Relaxed surfaces of LaCo (I41/amd)

Miller indices refer to the conventional cell with roughly a = 4.2 Å, c = 21.7 Å. A slab's termination, or an adsorbate's site, needn't be the most stable one. Unless it was free, the lattice is the bulk crystal's, which may come from another functional.

A (001) slab (4 Co and 4 La atoms), relaxed in r2SCAN:
8
Lattice="4.0712 0 0 0 4.0712 0 0 0 24.8018" pbc="T T F"
La 0 1.018 7.814
Co 2.036 3.053 8.946
Co 0 3.053 9.916
La 2.036 1.018 11.016
La 0 3.053 13.785
Co 2.036 1.018 14.886
Co 2.036 3.053 15.856
La 0 1.018 16.988
